Relaxed surfaces of HfTi2Si6 (Cmcm)

Miller indices refer to the conventional cell with roughly a = 3.6 Å, b = 13.8 Å, c = 10.7 Å. A slab's termination, or an adsorbate's site, needn't be the most stable one. Unless it was free, the lattice is the bulk crystal's, which may come from another functional.

A (010) slab (4 Hf, 24 Si and 8 Ti atoms), relaxed in r2SCAN:
36
Lattice="3.5743 0 0 0 10.789 0 0 0 27.3642" pbc="T T F"
Si 0 6.177 7.645
Si 0 10.006 7.645
Si 0 2.697 7.756
Hf 1.787 8.092 8.13
Ti 1.787 0.927 8.235
Ti 1.787 4.468 8.235
Si 0 0.879 10.19
Si 1.787 2.697 10.176
Si 0 4.515 10.19
Si 1.787 6.282 10.225
Si 0 8.092 10.24
Si 1.787 9.902 10.225
Ti 0 6.292 12.234
Ti 0 9.892 12.234
Hf 0 2.697 12.268
Si 1.787 8.092 12.836
Si 1.787 0.869 12.917
Si 1.787 4.525 12.917
Si 1.787 6.264 14.447
Si 1.787 9.92 14.447
Si 1.787 2.697 14.528
Ti 0 0.897 15.13
Ti 0 4.497 15.13
Hf 0 8.092 15.096
Si 1.787 0.887 17.139
Si 0 2.697 17.124
Si 1.787 4.507 17.139
Si 0 6.274 17.175
Si 1.787 8.092 17.188
Si 0 9.91 17.175
Ti 1.787 6.321 19.13
Ti 1.787 9.862 19.13
Hf 1.787 2.697 19.234
Si 0 8.092 19.608
Si 0 0.783 19.719
Si 0 4.612 19.719

A (133) slab (10 Hf, 60 Si and 20 Ti atoms), relaxed in r2SCAN:
90
Lattice="8.7751 0 0 -2.2236 13.728 0 0 0 24.3053" pbc="T T F"
Si 3.755 11.531 7.239
Si -0.365 2.34 7.38
Si 1.783 6.918 7.432
Si 3.735 4.494 7.648
Hf -1.076 6.938 7.633
Si 4.843 6.926 7.644
Si 0.611 8.983 7.602
Si 2.643 13.593 7.649
Si 2.763 2.224 7.667
Si 7.224 4.312 7.682
Si 5.994 9.144 7.684
Si -1.58 11.365 7.673
Ti 1.098 11.518 7.73
Si -0.468 13.677 7.694
Ti 5.481 2.388 7.752
Hf 5.494 13.54 7.844
Ti 1.124 4.427 7.956
Ti 3.307 9.039 7.987
Si 6.054 0.666 9.697
Hf 5.479 5.144 9.728
Si 1.58 9.793 9.659
Ti 3.299 0.595 9.844
Si -0.484 5.208 9.754
Ti -1.101 9.729 9.825
Si 0.601 0.476 9.908
Si 1.651 2.756 9.885
Si 2.712 5.079 9.88
Si 3.831 7.367 9.915
Si 4.983 9.604 9.912
Si 6.106 11.897 9.913
Ti 7.744 2.671 10.033
Hf 3.328 11.823 10.008
Si 4.866 2.61 10.138
Ti 1.147 7.27 10.055
Si 7.036 7.256 10.112
Si 0.376 11.838 10.097
Hf 3.266 3.408 12.046
Si 6.175 3.425 11.995
Si -0.503 7.999 11.966
Ti 5.463 7.963 12.034
Ti -1.15 12.564 12.049
Si 1.704 12.619 11.973
Si 8.234 1.008 12.135
Si 0.497 3.317 12.118
Si 2.77 7.845 12.148
Si 1.637 5.614 12.157
Si 3.91 10.142 12.188
Si 4.949 12.451 12.17
Si 2.703 0.84 12.332
Ti 5.557 0.895 12.256
Si 4.911 5.46 12.34
Ti 7.72 5.496 12.271
Si 7.008 10.034 12.31
Hf 1.141 10.051 12.259
Si 4.032 1.621 14.208
Si 6.147 6.203 14.194
Si -0.458 10.849 14.168
Hf 1.079 1.636 14.297
Ti 3.261 6.188 14.251
Ti 5.439 10.788 14.272
Si 7.077 1.562 14.393
Si -0.575 3.855 14.394
Si 0.576 6.092 14.39
Si 1.696 8.38 14.425
Si 2.756 10.703 14.42
Si 3.806 12.983 14.398
Ti 5.508 3.73 14.48
Ti 1.109 12.864 14.461
Si 2.827 3.666 14.646
Hf -1.072 8.315 14.577
Si 4.891 8.251 14.551
Si -1.646 12.793 14.608
Ti 1.101 4.42 16.318
Ti 3.284 9.032 16.349
Hf 5.464 13.647 16.461
Ti 3.309 1.941 16.576
Si 5.988 2.093 16.632
Si 7.189 4.315 16.622
Si 5.959 9.147 16.623
Ti -1.074 11.071 16.554
Si 1.644 11.235 16.638
Si 2.652 13.51 16.611
Si 3.796 4.476 16.703
Si -0.435 6.533 16.661
Hf 5.483 6.521 16.673
Si 0.672 8.965 16.657
Si -0.459 13.594 16.656
Si 2.624 6.541 16.873
Si 4.773 11.119 16.925
Si 0.652 1.928 17.066

A (001) slab (2 Hf, 12 Si and 4 Ti atoms), relaxed in r2SCAN:
18
Lattice="3.5743 0 0 1.7871 6.9467 0 0 0 24.0437" pbc="T T F"
Si 1.787 0.463 7.39
Si 3.574 3.581 7.565
Ti 1.787 5.532 7.642
Hf 3.574 1.404 9.254
Si 1.787 3.532 9.265
Si 3.574 6.094 9.361
Si 1.787 0.766 11.132
Si 3.574 3.485 11.143
Ti 1.787 5.505 11.161
Ti 3.574 1.442 12.883
Si 1.787 3.462 12.9
Si 3.574 6.181 12.912
Si 1.787 0.853 14.683
Si 3.574 3.414 14.779
Hf 1.787 5.542 14.79
Ti 3.574 1.415 16.402
Si 1.787 3.366 16.479
Si 3.574 6.483 16.653

A (023) slab (8 Hf, 48 Si and 16 Ti atoms), relaxed in r2SCAN:
72
Lattice="3.5743 0 0 1.7871 23.4674 0 0 0 26.9435" pbc="T T F"
Si 1.787 12.312 7.511
Si 3.574 20.308 7.518
Si 3.574 4.352 7.561
Si 3.574 16.437 7.825
Si 3.574 0.949 7.906
Si 1.787 8.847 7.865
Hf 1.787 6.187 8.523
Ti 3.574 13.969 8.636
Ti 1.787 21.869 8.646
Hf 1.787 18.523 8.668
Ti 3.574 10.716 8.842
Ti 1.787 2.851 8.891
Si 1.787 0.223 9.394
Si 3.574 8.111 9.393
Si 1.787 15.81 9.381
Si 1.787 12.488 9.787
Si 3.574 4.702 9.869
Si 3.574 20.384 9.854
Si 3.574 18.1 10.613
Si 3.574 2.52 10.688
Si 1.787 10.249 10.651
Si 1.787 7.19 11.087
Si 3.574 15.046 11.073
Si 1.787 22.775 11.082
Ti 1.787 4.556 11.743
Hf 3.574 12.381 11.74
Ti 1.787 20.188 11.728
Ti 3.574 8.965 12.043
Ti 1.787 16.816 11.994
Hf 1.787 1.167 12.085
Si 3.574 6.348 12.626
Si 1.787 14.263 12.696
Si 3.574 21.97 12.674
Si 3.574 18.733 12.899
Si 1.787 10.91 13.006
Si 3.574 3.179 13.051
Si 1.787 8.806 13.938
Si 3.574 16.538 13.893
Si 3.574 0.983 14.045
Si 1.787 5.454 14.248
Si 3.574 13.368 14.317
Si 1.787 21.213 14.269
Ti 1.787 2.9 14.949
Ti 3.574 10.751 14.9
Hf 1.787 18.549 14.858
Hf 3.574 7.336 15.204
Ti 1.787 15.16 15.201
Ti 3.574 22.996 15.216
Si 3.574 4.671 15.871
Si 1.787 12.526 15.856
Si 3.574 20.408 15.861
Si 3.574 1.616 16.331
Si 1.787 9.467 16.293
Si 3.574 17.196 16.255
Si 3.574 15.014 17.075
Si 1.787 22.8 17.09
Si 1.787 7.228 17.156
Si 1.787 19.493 17.549
Si 1.787 3.906 17.562
Si 3.574 11.605 17.551
Ti 3.574 9 18.102
Ti 1.787 16.865 18.052
Hf 1.787 1.194 18.275
Ti 3.574 5.747 18.307
Ti 3.574 21.314 18.297
Hf 1.787 13.53 18.421
Si 3.574 18.767 19.037
Si 3.574 3.279 19.118
Si 1.787 10.869 19.078
Si 1.787 7.404 19.432
Si 3.574 15.364 19.382
Si 1.787 22.876 19.426

A (011) slab (6 Hf, 36 Si and 12 Ti atoms), relaxed in r2SCAN:
54
Lattice="3.5743 0 0 0 17.5906 0 0 0 27.875" pbc="T T F"
Si 0 15.089 7.526
Si 0 1.368 7.861
Ti 0 12.564 8.046
Si 1.787 10.779 8.329
Hf 1.787 17.022 8.696
Si 1.787 5.338 8.937
Si 1.787 14.239 8.977
Si 1.787 8.608 9.094
Ti 1.787 2.716 9.231
Si 0 1.064 10.177
Ti 0 7.038 10.24
Si 0 4.376 10.284
Hf 0 10.466 10.484
Si 0 13.213 10.499
Si 0 16.287 10.555
Si 1.787 8.752 11.498
Ti 1.787 14.776 11.691
Si 1.787 3.196 11.784
Si 1.787 12.094 11.863
Ti 1.787 0.534 11.991
Si 1.787 6.465 11.968
Si 0 16.493 12.912
Hf 0 4.859 13.075
Si 0 2.124 13.217
Si 0 10.959 13.258
Ti 0 8.27 13.363
Si 0 14.134 13.48
Si 1.787 6.683 14.395
Ti 1.787 12.546 14.512
Si 1.787 9.858 14.617
Si 1.787 1.101 14.658
Hf 1.787 15.957 14.8
Si 1.787 4.323 14.963
Ti 0 2.692 15.884
Si 0 14.351 15.907
Si 0 8.722 16.012
Si 0 0.03 16.091
Ti 0 6.04 16.184
Si 0 12.064 16.377
Si 1.787 4.529 17.32
Si 1.787 7.604 17.376
Hf 1.787 10.35 17.391
Ti 1.787 13.778 17.635
Si 1.787 16.44 17.591
Si 1.787 2.162 17.698
Ti 0 0.51 18.644
Si 0 12.208 18.781
Si 0 6.577 18.898
Si 0 15.479 18.938
Hf 0 3.794 19.179
Si 0 10.038 19.546
Ti 1.787 8.252 19.829
Si 1.787 1.858 20.014
Si 1.787 5.728 20.349

A (021) slab (4 Hf, 24 Si and 8 Ti atoms), relaxed in r2SCAN:
36
Lattice="3.5743 0 0 1.7871 12.8319 0 0 0 25.7942" pbc="T T F"
Si 3.574 0.475 7.648
Si 1.787 4.792 7.735
Si 1.787 7.134 7.793
Ti 3.574 8.908 8.057
Si 3.574 11.646 8.297
Ti 3.574 2.974 8.367
Si 1.787 10.133 9.512
Si 1.787 1.748 9.631
Hf 3.574 6.083 9.659
Si 1.787 4.098 10.051
Hf 1.787 12.746 10.277
Si 3.574 8.697 10.577
Si 1.787 7.151 11.519
Ti 3.574 3.039 11.646
Si 3.574 11.551 11.767
Si 1.787 1.196 12.049
Ti 1.787 9.74 12.263
Si 3.574 5.619 12.437
Si 1.787 4.113 13.357
Ti 1.787 12.825 13.531
Si 3.574 8.537 13.745
Si 3.574 11.014 14.027
Ti 1.787 6.694 14.148
Si 3.574 2.582 14.275
Si 1.787 1.036 15.217
Hf 1.787 9.818 15.517
Si 3.574 5.635 15.743
Hf 1.787 3.65 16.135
Si 3.574 7.984 16.164
Si 1.787 12.431 16.282
Ti 1.787 6.758 17.428
Si 3.574 10.918 17.498
Ti 1.787 0.824 17.737
Si 3.574 2.598 18.002
Si 3.574 4.94 18.059
Si 1.787 9.257 18.146

A (132) slab (10 Hf, 60 Si and 20 Ti atoms), relaxed in r2SCAN:
90
Lattice="8.7751 0 0 -4.4074 12.1831 0 0 0 27.1311" pbc="T T F"
Si -0.703 5.7 7.469
Si 2.917 5.551 7.581
Si 4.06 3.509 7.691
Hf 1.123 3.683 7.835
Si 7.046 3.554 7.902
Ti 5.531 5.655 7.863
Si 6.001 1.249 8.273
Si 0.644 1.119 8.357
Si -2.616 11.298 8.411
Ti 3.34 1.22 8.609
Si 0.576 11.199 8.707
Ti 3.284 11.42 8.778
Si -0.447 9.003 9.112
Si 2.563 9.003 9.134
Si 3.785 6.927 9.189
Ti 1.096 6.791 9.448
Hf 5.533 8.92 9.371
Si -1.555 6.756 9.511
Si 6.076 4.503 10.054
Si 1.738 2.368 10.227
Si 0.465 4.433 10.206
Ti 3.386 4.437 10.171
Hf 7.707 2.28 10.268
Si 4.942 2.237 10.38
Si -0.527 12.147 10.802
Si 3.849 10.075 11.01
Ti -3.218 12.102 10.98
Si 2.662 12.06 11.093
Ti 1.089 10.022 11.167
Si -1.576 9.91 11.258
Si -2.647 7.665 11.693
Si 1.727 5.528 11.832
Si 0.451 7.605 11.821
Hf 3.368 7.61 11.796
Ti -1.091 5.5 11.969
Si 4.993 5.404 12.107
Si 3.858 3.204 12.507
Ti 1.18 3.118 12.672
Si 7.13 3.077 12.742
Hf 5.481 1.009 12.833
Si 8.397 1.013 12.768
Si 2.724 0.937 12.892
Si -2.723 10.84 13.332
Si 1.734 8.742 13.55
Ti 3.366 10.773 13.501
Ti -1.102 8.69 13.63
Si 0.53 10.72 13.582
Si 4.986 8.623 13.8
Si 3.947 6.342 14.239
Hf 1.19 6.271 14.298
Si -0.459 4.203 14.389
Si -1.726 6.267 14.363
Ti 5.491 4.162 14.459
Si 2.813 4.076 14.624
Si 1.678 1.876 15.024
Ti 7.762 1.78 15.162
Si 4.944 1.752 15.299
Hf -1.104 11.853 15.335
Si 1.812 11.857 15.31
Si -3.864 11.797 15.438
Si 3.839 9.552 15.873
Si -0.399 7.403 16.038
Ti 1.174 9.441 15.964
Si -1.585 9.388 16.121
Ti 5.482 7.361 16.151
Si 2.79 7.316 16.329
Si 1.729 5.042 16.752
Si 6.206 2.846 16.925
Si 4.933 4.911 16.904
Hf -1.036 5 16.863
Ti 3.285 2.843 16.96
Si 0.594 2.777 17.077
Si 8.226 0.523 17.62
Ti 5.575 0.489 17.683
Hf -3.27 10.543 17.76
Si 2.886 0.353 17.942
Si -0.3 10.46 17.998
Si 2.71 10.46 18.019
Ti -1.021 8.042 18.353
Si 1.687 8.264 18.424
Ti 3.331 6.06 18.522
Si 4.879 8.164 18.72
Si 6.027 6.16 18.774
Si 0.67 6.031 18.858
Si -0.375 3.726 19.229
Ti 1.14 1.625 19.268
Hf 5.548 3.597 19.296
Si 2.611 3.77 19.44
Si 3.754 1.728 19.55
Si 7.374 1.58 19.662

A (130) slab (8 Hf, 48 Si and 16 Ti atoms), relaxed in r2SCAN:
72
Lattice="8.7751 0 0 0 10.789 0 0 0 24.9488" pbc="T T F"
Si 2.695 2.697 7.546
Si 8.212 2.697 7.536
Si 2.845 6.342 7.549
Si 8.061 6.256 7.484
Si 2.845 9.841 7.549
Si 8.061 9.928 7.484
Hf 5.552 2.697 7.795
Ti 5.529 6.25 7.912
Ti 5.529 9.933 7.912
Si 3.797 0.879 8.568
Si 3.797 4.515 8.568
Hf 1.082 8.092 8.68
Si 3.933 8.092 8.695
Ti 1.077 0.873 8.771
Ti 1.077 4.521 8.771
Si 7.128 8.092 8.843
Si 7.212 0.895 8.925
Si 7.212 4.5 8.925
Si 6.118 2.697 10.415
Si 6.046 6.261 10.385
Si 6.046 9.922 10.385
Si 0.422 2.697 10.488
Hf 3.354 2.697 10.499
Si 0.483 6.273 10.516
Ti 3.367 6.278 10.509
Si 0.483 9.91 10.516
Ti 3.367 9.905 10.509
Si 1.7 0.872 11.464
Si 1.7 4.522 11.464
Si 1.764 8.092 11.49
Ti 7.674 0.893 11.646
Ti 7.674 4.502 11.646
Hf 7.672 8.092 11.636
Si 4.915 8.092 11.73
Si 4.993 0.889 11.795
Si 4.993 4.506 11.795
Si 3.94 2.697 13.218
Si 3.861 6.283 13.154
Si 3.861 9.9 13.154
Hf 1.182 2.697 13.313
Ti 1.181 6.287 13.303
Ti 1.181 9.896 13.303
Si 7.091 2.697 13.459
Si 7.154 6.267 13.485
Si 7.154 9.917 13.485
Ti 5.488 0.883 14.44
Si 8.372 0.879 14.433
Ti 5.488 4.511 14.44
Si 8.372 4.516 14.433
Hf 5.501 8.092 14.449
Si 2.737 8.092 14.534
Si 8.433 8.092 14.461
Si 2.808 0.867 14.563
Si 2.808 4.527 14.563
Si 1.642 6.289 16.024
Si 1.642 9.894 16.024
Si 1.726 2.697 16.105
Ti 7.777 6.268 16.178
Ti 7.777 9.916 16.178
Si 4.922 2.697 16.254
Hf 7.773 2.697 16.269
Si 5.058 6.274 16.381
Si 5.058 9.91 16.381
Ti 3.325 0.856 17.037
Ti 3.325 4.539 17.037
Hf 3.302 8.092 17.154
Si 6.009 0.948 17.4
Si 6.009 4.447 17.4
Si 0.643 8.092 17.413
Si 6.16 8.092 17.403
Si 0.794 0.861 17.465
Si 0.794 4.533 17.465

A (131) slab (8 Hf, 48 Si and 16 Ti atoms), relaxed in r2SCAN:
72
Lattice="8.7751 0 0 2.1838 11.1538 0 0 0 25.8584" pbc="T T F"
Si 8.197 0.887 7.535
Si 2.8 0.82 7.568
Hf 5.542 0.88 7.711
Si 6.079 9.919 7.957
Si 8.074 4.418 8.323
Ti 3.299 10.211 8.333
Si 2.846 4.496 8.426
Si 9.399 9.968 8.391
Ti 5.527 4.329 8.697
Si 3.807 2.461 8.895
Ti 1.094 2.418 9.147
Si 2.655 7.937 9.22
Si 8.214 8.002 9.21
Si 7.205 2.369 9.262
Ti 5.519 8.003 9.569
Si 3.93 5.977 9.897
Hf 9.855 5.881 9.963
Si 7.115 5.885 10.057
Si 6.145 0.236 10.24
Hf 3.371 0.204 10.338
Si 0.392 0.274 10.39
Si 3.802 9.379 10.807
Ti 9.874 9.379 11.016
Si 6.038 3.726 11.107
Si 7.209 9.291 11.118
Ti 3.372 3.713 11.226
Si 9.28 3.676 11.279
Si 1.742 1.746 11.758
Ti 7.672 1.707 11.908
Si 4.987 1.659 12.041
Si 6.046 7.26 12.009
Ti 3.349 7.225 12.141
Si 9.301 7.21 12.208
Si 1.783 5.196 12.671
Hf 7.672 5.173 12.763
Si 4.9 5.156 12.878
Si 6.138 10.692 12.98
Hf 3.366 10.674 13.096
Si 9.255 10.651 13.188
Si 1.738 8.637 13.65
Ti 7.689 8.623 13.717
Si 3.868 3.034 13.818
Si 4.993 8.587 13.85
Ti 1.183 2.986 13.951
Si 7.112 2.947 14.101
Ti 5.482 0.98 14.633
Si 8.35 1.017 14.58
Si 3.83 6.556 14.741
Si 2.816 0.968 14.751
Ti 9.94 6.469 14.842
Si 7.236 6.469 15.051
Si 8.463 4.419 15.468
Hf 5.483 4.49 15.521
Si 2.71 4.457 15.618
Si 3.924 9.963 15.802
Hf 9.958 9.966 15.895
Si 7.108 9.871 15.962
Ti 5.519 7.845 16.29
Si 1.649 2.325 16.597
Si 2.824 7.845 16.648
Si 8.383 7.91 16.638
Ti 7.761 2.276 16.711
Si 5.048 2.232 16.964
Ti 3.328 0.364 17.162
Si 6.009 0.198 17.432
Si 0.781 0.276 17.535
Ti 7.74 5.637 17.525
Si 1.639 5.879 17.468
Si 4.96 5.928 17.902
Hf 3.313 3.814 18.147
Si 9.432 3.807 18.323
Si 6.055 3.873 18.291

A (103) slab (18 Hf, 108 Si and 36 Ti atoms), relaxed in r2SCAN:
162
Lattice="13.8935 0 0 0 15.2112 0 0 0 25.1779" pbc="T T F"
Si 0.567 7.009 7.347
Si 6.38 14.615 7.347
Si 0.866 1.867 7.444
Si 6.081 9.472 7.444
Si 6.061 4.389 7.48
Si 0.885 11.994 7.48
Hf 1.408 4.467 7.597
Hf 5.539 12.072 7.597
Ti 5.532 1.853 7.731
Si 10.343 1.917 7.694
Si 10.558 4.427 7.674
Ti 5.58 6.944 7.715
Si 10.399 7.005 7.669
Ti 1.415 9.458 7.731
Si 10.498 9.522 7.694
Si 10.282 12.033 7.674
Ti 1.366 14.549 7.715
Si 10.441 14.61 7.669
Si 7.817 3.053 8.438
Si 13.023 10.659 8.438
Si 13.063 0.615 8.495
Si 12.919 5.625 8.491
Si 7.778 8.221 8.495
Si 7.921 13.231 8.491
Si 3.394 0.635 8.682
Si 3.498 3.147 8.718
Si 3.567 5.669 8.705
Si 3.553 8.24 8.682
Si 3.449 10.752 8.718
Si 3.38 13.275 8.705
Ti 8.405 0.565 8.815
Ti 12.436 3.094 8.842
Hf 8.361 5.632 8.768
Ti 12.435 8.17 8.815
Ti 8.404 10.7 8.842
Hf 12.479 13.237 8.768
Si 6.326 1.947 10.044
Si 0.676 4.429 10.048
Hf 1.402 6.97 10.004
Si 0.621 9.552 10.044
Si 6.271 12.034 10.048
Hf 5.544 14.575 10.004
Ti 1.388 1.892 10.08
Si 10.387 1.874 10.091
Ti 5.533 4.403 10.117
Si 10.424 4.381 10.103
Si 10.481 6.92 10.084
Si 6.168 6.972 10.101
Ti 5.559 9.498 10.08
Si 10.453 9.479 10.091
Ti 1.413 12.009 10.117
Si 10.416 11.987 10.103
Si 10.359 14.526 10.084
Si 0.779 14.578 10.101
Si 3.403 0.603 11.282
Si 7.79 0.581 11.33
Hf 12.457 0.599 11.298
Si 3.433 3.15 11.275
Ti 8.396 3.144 11.308
Si 13.14 3.148 11.322
Si 7.714 5.633 11.343
Si 3.501 5.663 11.307
Ti 12.446 5.657 11.316
Si 3.544 8.209 11.282
Hf 8.383 8.204 11.298
Si 13.05 8.187 11.33
Ti 12.444 10.75 11.308
Si 3.514 10.756 11.275
Si 7.7 10.753 11.322
Si 13.126 13.238 11.343
Si 3.445 13.269 11.307
Ti 8.394 13.262 11.316
Si 0.869 1.866 12.589
Hf 5.519 1.866 12.589
Si 10.354 1.866 12.589
Ti 1.429 4.41 12.565
Si 6.151 4.428 12.599
Si 10.393 4.415 12.58
Si 0.796 6.911 12.579
Ti 5.517 6.928 12.613
Si 10.447 6.923 12.597
Hf 1.428 9.472 12.589
Si 6.078 9.472 12.589
Si 10.487 9.472 12.589
Si 0.796 12.033 12.599
Ti 5.517 12.016 12.565
Si 10.447 12.021 12.58
Ti 1.429 14.534 12.613
Si 6.151 14.516 12.579
Si 10.393 14.528 12.597
Si 7.79 3.152 13.848
Si 13.126 5.706 13.835
Si 13.05 10.757 13.848
Si 7.714 13.311 13.835
Si 3.433 0.583 13.903
Ti 8.396 0.588 13.87
Si 13.14 0.585 13.856
Si 3.403 3.129 13.896
Hf 12.457 3.134 13.88
Si 3.445 5.675 13.871
Ti 8.394 5.682 13.862
Si 3.514 8.188 13.903
Si 7.7 8.191 13.856
Ti 12.444 8.194 13.87
Si 3.544 10.735 13.896
Hf 8.383 10.74 13.88
Si 3.501 13.281 13.871
Ti 12.446 13.287 13.862
Ti 1.388 1.84 15.098
Si 6.326 1.786 15.134
Si 10.387 1.859 15.087
Si 0.779 4.366 15.077
Si 10.359 4.418 15.094
Ti 1.413 6.935 15.061
Si 6.271 6.909 15.13
Si 10.416 6.957 15.075
Si 0.621 9.391 15.134
Ti 5.559 9.446 15.098
Si 10.453 9.465 15.087
Si 6.168 11.972 15.077
Si 10.481 12.023 15.094
Si 0.676 14.515 15.13
Ti 5.533 14.54 15.061
Si 10.424 14.563 15.075
Hf 5.544 4.369 15.174
Hf 1.402 11.974 15.174
Ti 12.436 0.639 16.336
Ti 8.404 8.244 16.336
Ti 8.405 3.168 16.363
Hf 12.479 5.707 16.41
Ti 12.435 10.773 16.363
Hf 8.361 13.312 16.41
Si 3.498 0.586 16.46
Si 3.394 3.098 16.496
Si 3.38 5.669 16.473
Si 3.449 8.191 16.46
Si 3.553 10.704 16.496
Si 3.567 13.275 16.473
Si 7.817 0.679 16.74
Si 13.063 3.117 16.682
Si 7.921 5.713 16.687
Si 13.023 8.285 16.74
Si 7.778 10.723 16.682
Si 12.919 13.319 16.687
Ti 5.532 1.88 17.447
Ti 1.415 9.485 17.447
Si 10.343 1.816 17.484
Si 10.441 4.334 17.509
Ti 1.366 4.394 17.463
Si 10.282 6.911 17.504
Si 10.498 9.422 17.484
Si 10.399 11.939 17.509
Ti 5.58 12 17.463
Si 10.558 14.517 17.504
Hf 5.539 6.872 17.581
Hf 1.408 14.477 17.581
Si 0.866 1.866 17.734
Si 0.885 6.95 17.698
Si 6.081 9.471 17.734
Si 6.061 14.555 17.698
Si 6.38 4.329 17.831
Si 0.567 11.935 17.831
